Relaxed structures from a DFT study of gaseous CBrI2; name: bromodiiodomethyl radical

They can include metastable forms and fragments. An ion may have rearranged or come apart. Learned potentials proposed many of the starting structures.

The neutral form of CBrI2 (1 Br, 1 C and 2 I atoms, doublet), relaxed in ωB97X-D3(BJ):
4
pbc="F F F"
C -0.047 -0.103 -0.088
Br -0.398 0.871 -1.623
I -1.428 -0.101 1.413
I 1.874 -0.667 0.298

The cation of CBrI2 (1 Br, 1 C and 2 I atoms, charge +1, singlet), relaxed in ωB97X-D3(BJ):
4
pbc="F F F"
C -0.009 0.019 -0.037
Br -0.408 0.793 -1.618
I -1.421 -0.135 1.372
I 1.838 -0.677 0.283

The anion of CBrI2 (1 Br, 1 C and 2 I atoms, charge -1, singlet), relaxed in ωB97X-D3(BJ):
4
pbc="F F F"
C -0.209 -0.559 -0.303
Br -0.349 1.01 -1.552
I -1.345 0.077 1.49
I 1.903 -0.528 0.365
